Relaxed structures from a DFT study of these cases:
- MoO2Br2 adsorbed on a full inhibitor layer of acetylacetone (enol) (bound by Hacac + NH2* → C5H7O2* + NH3; 3.4 per nm²) on amorphous Si3N4 with 4.3 NH2 and 4.3 NH per nm²
- the reaction N-H* + MoO2Br2 → N-MoO2Br* + HBr at a full inhibitor layer of acetylacetone (enol) (bound by Hacac + NH2* → C5H7O2* + NH3; 3.4 per nm²) on amorphous Si3N4 with 4.3 NH2 and 4.3 NH per nm²
- the reaction [C5H7O2]* + MoO2Br2 → Br* + [C5H7O2]MoO2Br at a full inhibitor layer of acetylacetone (enol) (bound by Hacac + NH2* → C5H7O2* + NH3; 3.4 per nm²) on amorphous Si3N4 with 4.3 NH2 and 4.3 NH per nm²
- MoO2Br2 adsorbed on a full inhibitor layer of acetylacetone (enol) (bound by Hacac + NH2* → C5H7O2* + NH3; 3.4 per nm²), less one molecule per cell, on amorphous Si3N4 with 4.3 NH2 and 4.3 NH per nm²
- the reaction N-H* + MoO2Br2 → N-MoO2Br* + HBr at a full inhibitor layer of acetylacetone (enol) (bound by Hacac + NH2* → C5H7O2* + NH3; 3.4 per nm²), less one molecule per cell, on amorphous Si3N4 with 4.3 NH2 and 4.3 NH per nm²
- the reaction MoO2Br2 → MoO2Br2* (in which the surface's Si-N bond parts) at a full inhibitor layer of acetylacetone (enol) (bound by Hacac + NH2* → C5H7O2* + NH3; 3.4 per nm²), less one molecule per cell, on amorphous Si3N4 with 4.3 NH2 and 4.3 NH per nm²
- the reaction [C5H7O2]* + MoO2Br2 → Br* + [C5H7O2]MoO2Br at a full inhibitor layer of acetylacetone (enol) (bound by Hacac + NH2* → C5H7O2* + NH3; 3.4 per nm²), less one molecule per cell, on amorphous Si3N4 with 4.3 NH2 and 4.3 NH per nm²

They can include metastable forms and reference structures, such as a clean host or a free molecule. Learned potentials proposed many of the starting structures, and made any amorphous part.

A slab (Br2C20H48MoN42O10Si31), relaxed in r2SCAN+rVV10 with the first 39 atoms held:
154
Lattice="10.7284 0 0 0.5929 10.8538 0 0 0 27.5" pbc="T T F"
H 2.188 4.547 6
H 5.754 2.33 6.18
H 10.494 4.261 6.169
H 3.997 7.335 6.398
H 6.981 8.052 6.417
H 3.483 2.948 6.589
H 6.258 10.457 6.727
H 5.228 4.859 6.786
Si 1.007 4.577 6.898
H 1.956 8.568 7.009
H 10.335 1.802 7.178
N 3.734 6.919 7.282
Si 5.192 1.868 7.478
N 3.711 2.662 7.536
N 8.811 6.255 7.483
H 2.967 10.382 7.474
N 5.474 0.144 7.553
H 8.732 0.884 7.605
H 11.187 8.916 7.608
N 0.959 6.191 7.706
Si 7.428 7.49 7.714
N 8.138 0.096 7.828
Si 4.791 5.75 7.882
Si 2.231 7.385 7.867
N 10.335 8.554 8.019
N 1.193 3.546 8.275
Si 10.277 6.88 8.401
N 3.258 10.443 8.433
Si 10.619 2.415 8.501
N 6.178 6.616 8.522
Si 6.697 0.455 8.707
N 6.376 2.136 8.839
Si 2.889 3.427 8.774
Si 9.291 9.658 8.783
Si 8.696 4.95 8.914
N 7.897 8.588 8.904
N 9.094 3.269 8.985
N 3.942 4.813 9.137
N 2.371 7.853 9.543
N 0.549 1.131 9.537
Si 2.269 0.796 9.609
Si 3.491 9.262 9.634
Si 7.498 3.024 9.837
N 9.805 5.971 9.794
N 7.275 4.739 9.896
N 3.072 2.269 9.996
N 4.984 8.636 10.03
Si 6.644 8.915 10.045
Si 6.423 6.2 10.217
N 7.116 10.527 10.348
N 9.659 10.517 10.304
Si 3.925 5.105 10.826
N 3.438 10.568 10.8
Si 10.549 0.248 10.868
Si 1.957 7.088 11.126
N 7.053 7.581 11.084
N 5.009 6.295 11.25
N 2.308 5.351 11.345
N 7.787 2.423 11.44
Si 10.028 5.757 11.461
Si 8.447 10.343 11.505
Si 3.69 2.448 11.598
N 4.666 3.795 11.572
N 0.988 9.654 11.568
Si 4.699 7.953 11.651
N 10.511 4.107 11.793
N 11.11 7.061 11.806
N 4.774 1.262 12.167
N 10.528 1.348 12.225
N 3.027 7.998 12.164
Si 4.418 10.698 12.247
Si 9.434 2.737 12.276
Si 1.412 4.218 12.339
H 5.179 4.04 12.407
Si 10.644 8.602 12.443
N 8.969 8.858 12.353
Si 6.468 1.699 12.527
N 8.713 6.017 12.518
Si 7.93 7.51 12.516
N 2.247 2.712 12.572
N 5.297 9.273 12.612
Si 2.153 9.388 12.836
N 7.464 0.389 12.91
Si 1.306 1.373 13.165
H 8.498 5.276 13.178
N 2.969 10.843 13.284
H 5.341 9.079 13.618
O 6.247 2.867 13.676
H 7.827 10.66 13.706
N 9.057 3.162 13.884
H 3.811 4.377 13.867
O 7.026 7.59 13.905
N 0.837 8.927 13.914
O 1.147 4.733 13.965
H 3.443 6.104 14.039
H 9.807 3.614 14.394
H 6.093 5.216 14.386
H 8.658 2.444 14.476
C 3.426 5.136 14.551
O 0.776 1.646 14.703
O 5.59 0.316 14.872
C 2.038 4.816 14.933
H 9.408 6.83 14.853
C 6.291 3.18 14.97
O 4.519 7.945 15.044
H 7.631 4.789 15.127
C 6.551 4.624 15.179
C 7.437 7.637 15.188
H 9.298 8.581 15.153
H 3.202 2.511 15.269
H 4.067 5.197 15.422
C 8.9 7.596 15.443
H 3.222 0.805 15.679
C 5.769 0.919 15.937
C 1.351 1.623 15.905
Mo 0.999 8.915 15.876
C 2.815 1.777 15.974
C 6.126 2.317 16.009
O 10.391 10.746 15.974
O 1.286 7.26 16.096
C 5.114 7.714 16.096
H 6.238 4.959 16.163
C 6.559 7.7 16.211
O 2.489 9.644 16.151
C 1.747 4.662 16.268
O 10.123 4.624 16.35
H 9.096 7.423 16.498
C 9.995 0.774 16.859
H 2.61 4.751 16.913
C 0.547 1.41 16.98
H 3.151 2.012 16.983
H 6.228 2.768 16.99
C 0.532 4.656 16.96
H 9.316 4.689 17.035
C 5.55 0.186 17.237
H 3.319 7.222 17.168
H 6.981 7.607 17.204
H 5.141 10.604 17.227
H 6.84 10.2 17.287
C 4.373 7.399 17.369
H 8.512 2.117 17.559
H 8.143 0.383 17.835
C 8.926 1.133 17.82
H 4.837 6.549 17.879
H 0.917 1.636 17.972
H 5.674 0.818 18.115
H 4.46 8.249 18.053
Br 7.868 4.809 18.344
Br 10.739 8.831 18.275
C 0.566 4.8 18.435
H 0.356 5.855 18.663
H 9.35 1.253 18.819
H 1.547 4.551 18.833
H 10.502 4.226 18.914

A slab (BrC20H47MoN42O10Si31), relaxed in r2SCAN+rVV10 with the first 39 atoms held:
152
Lattice="10.7284 0 0 0.5929 10.8538 0 0 0 27.5" pbc="T T F"
H 2.188 4.547 6
H 5.754 2.33 6.18
H 10.494 4.261 6.169
H 3.997 7.335 6.398
H 6.981 8.052 6.417
H 3.483 2.948 6.589
H 6.258 10.457 6.727
H 5.228 4.859 6.786
Si 1.007 4.577 6.898
H 1.956 8.568 7.009
H 10.335 1.802 7.178
N 3.734 6.919 7.282
Si 5.192 1.868 7.478
N 3.711 2.662 7.536
N 8.811 6.255 7.483
H 2.967 10.382 7.474
N 5.474 0.144 7.553
H 8.732 0.884 7.605
H 11.187 8.916 7.608
N 0.959 6.191 7.706
Si 7.428 7.49 7.714
N 8.138 0.096 7.828
Si 4.791 5.75 7.882
Si 2.231 7.385 7.867
N 10.335 8.554 8.019
N 1.193 3.546 8.275
Si 10.277 6.88 8.401
N 3.258 10.443 8.433
Si 10.619 2.415 8.501
N 6.178 6.616 8.522
Si 6.697 0.455 8.707
N 6.376 2.136 8.839
Si 2.889 3.427 8.774
Si 9.291 9.658 8.783
Si 8.696 4.95 8.914
N 7.897 8.588 8.904
N 9.094 3.269 8.985
N 3.942 4.813 9.137
N 2.371 7.853 9.543
N 0.55 1.127 9.534
Si 2.271 0.797 9.608
Si 3.491 9.262 9.633
Si 7.495 3.026 9.835
N 9.801 5.974 9.795
N 7.274 4.738 9.894
N 3.076 2.269 9.995
N 4.984 8.635 10.032
Si 6.646 8.914 10.047
Si 6.424 6.199 10.216
N 7.115 10.527 10.349
N 9.659 10.511 10.308
Si 3.923 5.107 10.826
N 3.438 10.569 10.801
Si 10.55 0.245 10.867
Si 1.955 7.085 11.125
N 7.062 7.577 11.082
N 5.01 6.297 11.249
N 2.306 5.352 11.333
N 7.78 2.426 11.437
Si 10.027 5.754 11.462
Si 8.444 10.346 11.509
Si 3.688 2.453 11.6
N 4.667 3.799 11.583
N 0.985 9.655 11.582
Si 4.691 7.952 11.651
N 10.51 4.105 11.782
N 11.105 7.065 11.8
N 4.775 1.268 12.171
N 10.531 1.346 12.219
N 3.023 7.998 12.165
Si 4.42 10.7 12.246
Si 9.442 2.742 12.274
Si 1.413 4.227 12.349
H 5.122 4.066 12.446
Si 10.641 8.598 12.447
N 8.962 8.862 12.372
Si 6.47 1.713 12.522
N 8.716 6.015 12.528
Si 7.93 7.506 12.517
N 2.247 2.712 12.569
N 5.3 9.272 12.605
Si 2.154 9.385 12.842
N 7.457 0.396 12.913
Si 1.309 1.375 13.155
H 8.523 5.288 13.209
N 2.972 10.841 13.287
H 5.353 9.09 13.61
O 6.239 2.841 13.728
H 7.811 10.664 13.704
N 9.041 3.121 13.873
O 1.157 4.786 13.915
O 7.009 7.562 13.908
N 0.839 8.918 13.928
H 3.81 4.223 14.042
H 3.539 5.976 14.109
H 8.689 2.364 14.445
H 9.7 3.667 14.428
H 6.187 5.164 14.591
O 0.779 1.643 14.694
C 3.422 5.037 14.659
O 5.542 0.194 14.862
H 9.388 6.823 14.934
C 6.283 3.081 15.032
C 1.989 4.813 14.963
O 4.483 7.907 15.013
H 9.241 8.592 15.089
C 7.402 7.616 15.19
H 3.191 2.525 15.299
C 6.6 4.498 15.35
H 7.686 4.627 15.357
C 8.863 7.626 15.457
H 4.006 5.097 15.572
H 3.201 0.814 15.698
C 5.694 0.788 15.932
C 1.335 1.635 15.899
Mo 0.944 8.981 15.888
O 10.332 10.801 15.934
C 2.796 1.787 15.993
C 6.065 2.179 16.03
O 9.922 4.609 16.031
C 5.06 7.673 16.071
C 1.557 4.703 16.242
O 1.119 7.335 16.238
C 6.504 7.647 16.203
O 2.463 9.642 16.177
H 6.225 4.784 16.331
H 9.066 7.541 16.521
C 10.928 4.709 16.735
C 9.946 0.846 16.8
C 0.51 1.435 16.962
H 3.114 2.014 17.009
H 6.129 2.591 17.029
H 2.329 4.797 16.995
H 3.234 7.215 17.104
H 5.075 10.386 17.147
C 5.441 0.048 17.224
H 6.916 7.602 17.204
H 8.517 2.295 17.305
C 4.282 7.391 17.333
H 6.8 10.131 17.341
H 8.015 0.62 17.691
C 8.845 1.318 17.679
H 4.712 6.543 17.874
H 0.847 1.692 17.957
H 4.35 8.255 18.002
H 5.446 0.694 18.101
C 10.781 4.933 18.218
Br 10.65 9.037 18.334
H 10.954 5.997 18.415
H 9.772 4.676 18.538
H 9.224 1.473 18.69
H 0.791 4.372 18.792

A slab (Br2C20H48MoN42O10Si31), relaxed in r2SCAN+rVV10 with the first 39 atoms held:
154
Lattice="10.7284 0 0 0.5929 10.8538 0 0 0 27.5" pbc="T T F"
H 2.188 4.547 6
H 5.754 2.33 6.18
H 10.494 4.261 6.169
H 3.997 7.335 6.398
H 6.981 8.052 6.417
H 3.483 2.948 6.589
H 6.258 10.457 6.727
H 5.228 4.859 6.786
Si 1.007 4.577 6.898
H 1.956 8.568 7.009
H 10.335 1.802 7.178
N 3.734 6.919 7.282
Si 5.192 1.868 7.478
N 3.711 2.662 7.536
N 8.811 6.255 7.483
H 2.967 10.382 7.474
N 5.474 0.144 7.553
H 8.732 0.884 7.605
H 11.187 8.916 7.608
N 0.959 6.191 7.706
Si 7.428 7.49 7.714
N 8.138 0.096 7.828
Si 4.791 5.75 7.882
Si 2.231 7.385 7.867
N 10.335 8.554 8.019
N 1.193 3.546 8.275
Si 10.277 6.88 8.401
N 3.258 10.443 8.433
Si 10.619 2.415 8.501
N 6.178 6.616 8.522
Si 6.697 0.455 8.707
N 6.376 2.136 8.839
Si 2.889 3.427 8.774
Si 9.291 9.658 8.783
Si 8.696 4.95 8.914
N 7.897 8.588 8.904
N 9.094 3.269 8.985
N 3.942 4.813 9.137
N 2.371 7.853 9.543
Si 2.27 0.808 9.605
N 0.558 1.136 9.553
Si 3.479 9.263 9.643
Si 7.489 3.032 9.827
N 9.764 5.985 9.785
N 7.275 4.743 9.894
N 3.084 2.277 10.005
N 4.984 8.645 10.011
Si 6.649 8.924 10.052
Si 6.43 6.201 10.219
N 7.134 10.537 10.339
N 9.702 10.492 10.306
Si 3.922 5.09 10.824
N 3.414 10.584 10.82
Si 10.584 0.222 10.903
Si 1.97 7.08 11.097
N 7.029 7.593 11.133
N 5.012 6.278 11.225
N 2.299 5.341 11.298
N 7.753 2.457 11.437
Si 10.002 5.785 11.44
Si 8.464 10.344 11.498
Si 3.654 2.462 11.629
N 4.645 3.802 11.642
Si 4.71 7.929 11.62
N 10.457 4.118 11.738
N 11.109 7.074 11.682
N 1.067 9.706 11.719
N 3.055 7.956 12.14
N 4.753 1.275 12.187
N 10.485 1.365 12.22
Si 4.414 10.711 12.212
Si 9.402 2.768 12.255
Si 1.364 4.248 12.291
N 8.997 8.882 12.307
Si 10.675 8.585 12.387
Si 6.467 1.737 12.528
H 5 4.098 12.542
N 2.186 2.74 12.562
N 8.738 6.079 12.57
Si 7.949 7.572 12.56
N 5.277 9.279 12.56
N 7.384 0.364 12.871
Si 2.226 9.229 13.083
Si 1.226 1.441 13.179
N 2.382 0.055 13.391
H 6.876 4.919 13.449
H 8.922 5.636 13.468
H 5.662 9.156 13.486
O 1.008 4.922 13.794
H 8.024 10.834 13.805
O 6.157 2.559 13.913
N 8.988 3.064 13.865
N 0.798 8.69 13.875
H 3.553 5.966 13.975
O 7.104 7.716 14.02
H 3.439 4.2 14.196
H 8.737 2.27 14.441
H 9.473 3.773 14.402
C 6.542 4.823 14.48
C 3.212 5.168 14.645
H 5.541 5.244 14.553
O 0.71 1.896 14.685
H 0.852 8.056 14.661
O 3.164 8.953 14.685
C 1.754 5.278 14.829
H 9.641 7.74 14.84
H 9.123 9.421 14.849
C 6.575 3.399 14.862
H 7.199 5.4 15.125
O 5.504 10.187 15.142
H 1.017 10.266 15.211
C 7.604 7.967 15.253
C 8.99 8.457 15.335
O 9.606 5.385 15.52
Mo 3.878 10.356 15.489
H 3.735 5.277 15.586
O 4.764 7.203 15.746
O 7.437 0.724 15.792
Br 3.515 1.954 15.831
C 0.403 1.399 15.88
C 1.185 5.704 15.993
C 0.363 0.054 16.087
C 6.846 2.982 16.125
C 10.507 5.679 16.315
C 6.944 7.73 16.418
H 9.31 8.542 16.366
C 7.032 1.609 16.545
C 5.618 7.216 16.623
H 9.869 2.883 16.697
H 0.851 3.294 16.672
H 1.869 6.01 16.775
C 0.149 2.483 16.861
H 6.958 3.761 16.872
O 0.673 8.917 17.216
H 7.532 7.923 17.306
C 0.606 10.143 17.277
C 10.161 5.985 17.75
H 0.236 2.154 17.888
H 9.084 5.907 17.893
Br 3.826 9.874 17.868
C 6.733 1.298 17.992
H 5.649 5.598 18.009
C 5.314 6.641 17.991
H 10.511 6.989 18.005
H 7.029 0.277 18.227
H 5.658 1.408 18.161
H 4.24 6.661 18.168
H 9.499 0.652 18.411
H 10.675 5.286 18.416
C 10.885 10.776 18.57
H 7.234 2.004 18.66
H 5.836 7.169 18.789
H 0.403 0.43 19.053
H 10.535 9.984 19.229

A slab (C20H48N42O8Si31), relaxed in r2SCAN+rVV10 with the first 39 atoms held:
149
Lattice="10.7284 0 0 0.5929 10.8538 0 0 0 27.5" pbc="T T F"
H 2.188 4.547 6
H 5.754 2.33 6.18
H 10.494 4.261 6.169
H 3.997 7.335 6.398
H 6.981 8.052 6.417
H 3.483 2.948 6.589
H 6.258 10.457 6.727
H 5.228 4.859 6.786
Si 1.007 4.577 6.898
H 1.956 8.568 7.009
H 10.335 1.802 7.178
N 3.734 6.919 7.282
Si 5.192 1.868 7.478
N 3.711 2.662 7.536
N 8.811 6.255 7.483
H 2.967 10.382 7.474
N 5.474 0.144 7.553
H 8.732 0.884 7.605
H 11.187 8.916 7.608
N 0.959 6.191 7.706
Si 7.428 7.49 7.714
N 8.138 0.096 7.828
Si 4.791 5.75 7.882
Si 2.231 7.385 7.867
N 10.335 8.554 8.019
N 1.193 3.546 8.275
Si 10.277 6.88 8.401
N 3.258 10.443 8.433
Si 10.619 2.415 8.501
N 6.178 6.616 8.522
Si 6.697 0.455 8.707
N 6.376 2.136 8.839
Si 2.889 3.427 8.774
Si 9.291 9.658 8.783
Si 8.696 4.95 8.914
N 7.897 8.588 8.904
N 9.094 3.269 8.985
N 3.942 4.813 9.137
N 2.371 7.853 9.543
N 0.548 1.13 9.541
Si 2.267 0.798 9.611
Si 3.49 9.264 9.636
Si 7.497 3.024 9.836
N 9.79 5.97 9.789
N 7.276 4.739 9.898
N 3.067 2.275 10.007
N 4.989 8.64 10.019
Si 6.649 8.922 10.045
Si 6.428 6.2 10.216
N 7.118 10.533 10.349
N 9.663 10.514 10.307
Si 3.93 5.099 10.823
N 3.433 10.571 10.805
Si 10.549 0.25 10.88
Si 1.964 7.075 11.109
N 7.048 7.587 11.097
N 5.016 6.29 11.246
N 2.311 5.341 11.324
N 7.777 2.429 11.44
Si 10.021 5.755 11.452
Si 8.45 10.354 11.511
Si 3.671 2.451 11.619
N 4.655 3.795 11.594
Si 4.71 7.953 11.632
N 0.986 9.675 11.618
N 11.107 7.053 11.744
N 10.503 4.108 11.782
N 3.044 7.986 12.143
N 4.762 1.271 12.196
N 10.517 1.353 12.23
Si 9.431 2.746 12.288
Si 1.408 4.225 12.331
Si 4.404 10.704 12.257
Si 10.659 8.572 12.43
N 8.979 8.869 12.359
Si 6.464 1.726 12.533
H 5.121 4.057 12.451
N 8.728 6.042 12.546
Si 7.94 7.532 12.522
N 2.229 2.711 12.6
N 5.295 9.279 12.603
N 7.443 0.4 12.913
Si 2.162 9.351 12.859
Si 1.278 1.365 13.19
H 8.533 5.315 13.227
N 2.958 10.833 13.308
H 5.333 9.087 13.605
O 6.231 2.891 13.701
H 7.833 10.687 13.727
N 9.048 3.142 13.889
O 1.158 4.855 13.889
H 3.601 6.053 13.871
O 7.029 7.629 13.933
N 0.887 8.775 13.878
H 3.761 4.303 14.114
H 9.71 3.742 14.375
H 6.192 5.278 14.403
H 8.827 2.371 14.514
C 3.425 5.235 14.576
H 1.018 8.064 14.584
O 0.701 1.64 14.724
C 1.979 5.135 14.89
O 5.623 0.331 14.993
C 6.317 3.223 14.981
H 9.426 7.13 14.977
O 4.432 8.1 15.064
H 9.239 8.886 15.106
C 6.606 4.665 15.204
H 7.69 4.806 15.22
C 7.409 7.806 15.201
H 3.142 2.512 15.318
H 4.006 5.419 15.473
C 8.867 7.925 15.477
H 3.147 0.796 15.634
C 1.259 1.694 15.925
C 5.881 0.972 16.015
C 2.743 1.748 15.99
C 6.165 2.382 16.037
O 9.916 4.943 15.959
C 5.059 7.944 16.11
O 9.054 1.157 16.204
H 6.217 5.005 16.163
C 1.524 5.33 16.162
C 6.498 7.881 16.21
H 9.064 7.869 16.546
C 10.898 5.211 16.649
H 2.282 5.568 16.897
C 0.486 1.698 17.048
H 3.092 1.943 17.002
H 6.295 2.84 17.009
C 9.783 1.5 17.131
H 6.914 7.928 17.209
H 3.253 8.048 17.262
C 5.88 0.266 17.352
C 4.303 7.806 17.417
H 5.604 10.465 17.411
H 7.369 10.496 17.396
H 4.388 6.776 17.778
H 1.016 1.837 17.982
C 10.727 5.434 18.138
H 5.892 0.955 18.197
H 4.727 8.444 18.196
H 8.388 2.485 18.403
H 9.67 5.42 18.394
H 0.448 6.383 18.445
C 9.16 1.718 18.501
H 0.515 4.642 18.689
H 8.663 0.8 18.822
H 9.876 2.027 19.263

A slab (Br2C20H48MoN42O10Si31), relaxed in r2SCAN+rVV10 with the first 39 atoms held:
154
Lattice="10.7284 0 0 0.5929 10.8538 0 0 0 27.5" pbc="T T F"
H 2.188 4.547 6
H 5.754 2.33 6.18
H 10.494 4.261 6.169
H 3.997 7.335 6.398
H 6.981 8.052 6.417
H 3.483 2.948 6.589
H 6.258 10.457 6.727
H 5.228 4.859 6.786
Si 1.007 4.577 6.898
H 1.956 8.568 7.009
H 10.335 1.802 7.178
N 3.734 6.919 7.282
Si 5.192 1.868 7.478
N 3.711 2.662 7.536
N 8.811 6.255 7.483
H 2.967 10.382 7.474
N 5.474 0.144 7.553
H 8.732 0.884 7.605
H 11.187 8.916 7.608
N 0.959 6.191 7.706
Si 7.428 7.49 7.714
N 8.138 0.096 7.828
Si 4.791 5.75 7.882
Si 2.231 7.385 7.867
N 10.335 8.554 8.019
N 1.193 3.546 8.275
Si 10.277 6.88 8.401
N 3.258 10.443 8.433
Si 10.619 2.415 8.501
N 6.178 6.616 8.522
Si 6.697 0.455 8.707
N 6.376 2.136 8.839
Si 2.889 3.427 8.774
Si 9.291 9.658 8.783
Si 8.696 4.95 8.914
N 7.897 8.588 8.904
N 9.094 3.269 8.985
N 3.942 4.813 9.137
N 2.371 7.853 9.543
Si 2.267 0.798 9.615
N 0.547 1.141 9.56
Si 3.489 9.264 9.636
Si 7.498 3.023 9.839
N 9.789 5.97 9.787
N 7.275 4.736 9.896
N 3.074 2.274 10.004
N 4.986 8.637 10.02
Si 6.645 8.918 10.043
Si 6.427 6.197 10.215
N 7.116 10.529 10.346
N 9.663 10.522 10.311
Si 3.931 5.097 10.824
N 3.433 10.57 10.805
Si 10.543 0.264 10.9
Si 1.964 7.071 11.104
N 7.052 7.582 11.087
N 5.015 6.289 11.244
N 2.312 5.34 11.313
N 7.776 2.425 11.445
Si 10.018 5.754 11.45
Si 8.445 10.347 11.508
Si 3.672 2.453 11.616
N 4.657 3.797 11.609
Si 4.701 7.948 11.633
N 0.976 9.688 11.635
N 11.106 7.055 11.733
N 10.506 4.107 11.771
N 3.036 7.985 12.139
N 4.757 1.269 12.188
N 10.509 1.362 12.27
Si 9.425 2.766 12.292
Si 1.41 4.23 12.325
Si 4.4 10.7 12.258
Si 10.654 8.567 12.425
N 8.973 8.863 12.353
Si 6.457 1.715 12.524
H 5.087 4.074 12.482
N 8.723 6.036 12.538
Si 7.935 7.521 12.514
N 2.226 2.713 12.586
N 5.29 9.272 12.598
N 7.428 0.384 12.914
Si 2.158 9.345 12.861
Si 1.297 1.376 13.215
H 8.577 5.334 13.26
N 2.956 10.825 13.309
H 5.336 9.096 13.601
O 6.308 2.842 13.735
H 7.735 10.65 13.686
N 9.034 3.241 13.868
O 1.153 4.9 13.855
H 3.697 5.778 13.921
O 7.003 7.6 13.913
N 0.887 8.746 13.884
H 9.706 3.816 14.365
H 3.64 4.048 14.351
H 8.622 2.584 14.515
H 1.048 7.964 14.509
H 6.119 5.218 14.641
C 3.391 5.059 14.686
O 5.374 0.209 14.81
C 1.93 5.137 14.902
H 9.429 7.394 14.915
C 6.049 3.118 15.009
O 4.387 7.933 15.032
H 9.083 9.122 15.036
C 7.368 7.871 15.167
Br 0.814 1.752 15.37
C 6.474 4.495 15.379
H 7.567 4.548 15.376
C 8.808 8.134 15.418
H 3.931 5.272 15.602
C 5.01 0.932 15.739
O 9.81 5.324 15.675
C 5.436 2.299 15.909
C 1.402 5.413 16.13
C 5.021 7.833 16.081
C 6.46 7.912 16.181
H 0.649 9.62 16.267
H 6.121 4.77 16.372
H 4.069 10.451 16.366
C 10.731 5.424 16.484
H 9.019 8.093 16.483
C 4.102 0.372 16.808
H 5.222 2.755 16.868
H 2.117 5.554 16.93
O 8.602 2.869 17.117
H 3.21 7.657 17.206
H 6.876 8.027 17.175
H 3.484 1.141 17.269
C 4.282 7.634 17.389
C 0.734 9.484 17.353
H 0.786 8.421 17.582
H 1.658 9.986 17.647
H 5.322 10.78 17.588
H 4.561 6.677 17.841
O 9.63 0.549 17.859
C 10.422 5.546 17.96
C 10.306 10.139 18.019
H 9.369 5.794 18.097
H 4.548 8.413 18.107
H 10.609 4.585 18.447
H 11.065 6.279 18.454
Mo 8.46 2.066 18.592
C 9.354 9.409 18.74
H 9.487 8.343 18.854
O 7.349 0.408 19.122
C 8.202 10.001 19.228
Br 6.523 3.324 19.498
H 6.175 9.432 19.49
O 9.669 2.617 19.63
H 7.337 8.131 19.875
C 7.15 9.203 19.924
H 7.107 9.515 20.97

A slab (BrC15H41N42O6Si31), relaxed in r2SCAN+rVV10 with the first 39 atoms held:
136
Lattice="10.7284 0 0 0.5929 10.8538 0 0 0 27.5" pbc="T T F"
H 2.188 4.547 6
H 5.754 2.33 6.18
H 10.494 4.261 6.169
H 3.997 7.335 6.398
H 6.981 8.052 6.417
H 3.483 2.948 6.589
H 6.258 10.457 6.727
H 5.228 4.859 6.786
Si 1.007 4.577 6.898
H 1.956 8.568 7.009
H 10.335 1.802 7.178
N 3.734 6.919 7.282
Si 5.192 1.868 7.478
N 3.711 2.662 7.536
N 8.811 6.255 7.483
H 2.967 10.382 7.474
N 5.474 0.144 7.553
H 8.732 0.884 7.605
H 11.187 8.916 7.608
N 0.959 6.191 7.706
Si 7.428 7.49 7.714
N 8.138 0.096 7.828
Si 4.791 5.75 7.882
Si 2.231 7.385 7.867
N 10.335 8.554 8.019
N 1.193 3.546 8.275
Si 10.277 6.88 8.401
N 3.258 10.443 8.433
Si 10.619 2.415 8.501
N 6.178 6.616 8.522
Si 6.697 0.455 8.707
N 6.376 2.136 8.839
Si 2.889 3.427 8.774
Si 9.291 9.658 8.783
Si 8.696 4.95 8.914
N 7.897 8.588 8.904
N 9.094 3.269 8.985
N 3.942 4.813 9.137
N 2.371 7.853 9.543
Si 2.267 0.798 9.614
N 0.547 1.14 9.56
Si 3.49 9.264 9.636
Si 7.497 3.023 9.837
N 9.789 5.971 9.787
N 7.276 4.737 9.899
N 3.071 2.275 10.004
N 4.988 8.637 10.018
Si 6.647 8.919 10.045
Si 6.427 6.198 10.216
N 7.117 10.531 10.347
N 9.665 10.522 10.311
Si 3.931 5.097 10.824
N 3.435 10.57 10.804
Si 10.546 0.26 10.899
Si 1.966 7.074 11.107
N 7.049 7.584 11.095
N 5.015 6.289 11.244
N 2.312 5.34 11.318
N 7.777 2.422 11.441
Si 10.021 5.755 11.449
Si 8.448 10.347 11.508
Si 3.672 2.453 11.615
N 4.658 3.796 11.604
Si 4.707 7.95 11.631
N 0.984 9.682 11.623
N 11.107 7.055 11.735
N 10.507 4.105 11.764
N 3.041 7.986 12.141
N 4.76 1.27 12.184
N 10.511 1.361 12.27
Si 9.427 2.763 12.283
Si 1.407 4.227 12.325
Si 4.404 10.7 12.257
Si 10.659 8.57 12.426
N 8.977 8.863 12.353
Si 6.457 1.714 12.522
H 5.096 4.072 12.472
N 8.731 6.038 12.544
Si 7.94 7.523 12.52
N 2.228 2.714 12.589
N 5.294 9.273 12.598
N 7.43 0.386 12.914
Si 2.16 9.35 12.861
Si 1.298 1.375 13.218
H 8.545 5.304 13.225
N 2.96 10.829 13.306
H 5.332 9.09 13.602
O 6.31 2.856 13.722
H 7.747 10.652 13.69
H 3.631 5.917 13.837
N 9.025 3.247 13.857
O 1.131 4.878 13.866
O 7.027 7.609 13.931
N 0.884 8.771 13.877
H 3.669 4.185 14.263
H 9.712 3.786 14.377
H 8.594 2.577 14.475
C 3.385 5.183 14.609
H 6.146 5.245 14.575
H 1.016 8.053 14.578
O 5.367 0.258 14.803
C 1.929 5.187 14.876
C 6.036 3.153 14.988
H 9.433 7.239 14.972
H 9.2 8.987 15.034
O 4.422 8.015 15.053
C 7.404 7.856 15.189
C 6.465 4.534 15.341
Br 0.816 1.75 15.375
H 7.558 4.578 15.376
C 8.858 8.035 15.449
H 3.945 5.424 15.506
C 4.987 0.978 15.725
C 5.414 2.349 15.893
O 9.844 5.073 15.877
C 1.441 5.488 16.115
C 5.056 7.922 16.104
C 6.497 7.943 16.201
H 6.074 4.843 16.309
H 4.026 10.506 16.321
H 9.066 8.025 16.516
C 10.803 5.415 16.569
C 4.058 0.421 16.774
H 5.188 2.815 16.844
H 2.184 5.758 16.854
H 3.432 1.192 17.221
H 6.915 8.051 17.194
H 3.254 7.983 17.265
C 4.311 7.77 17.415
H 5.256 10.82 17.564
H 4.424 6.742 17.776
C 10.581 5.767 18.026
H 9.515 5.881 18.217
H 4.721 8.422 18.188
H 0.389 6.676 18.306
H 10.966 4.959 18.656
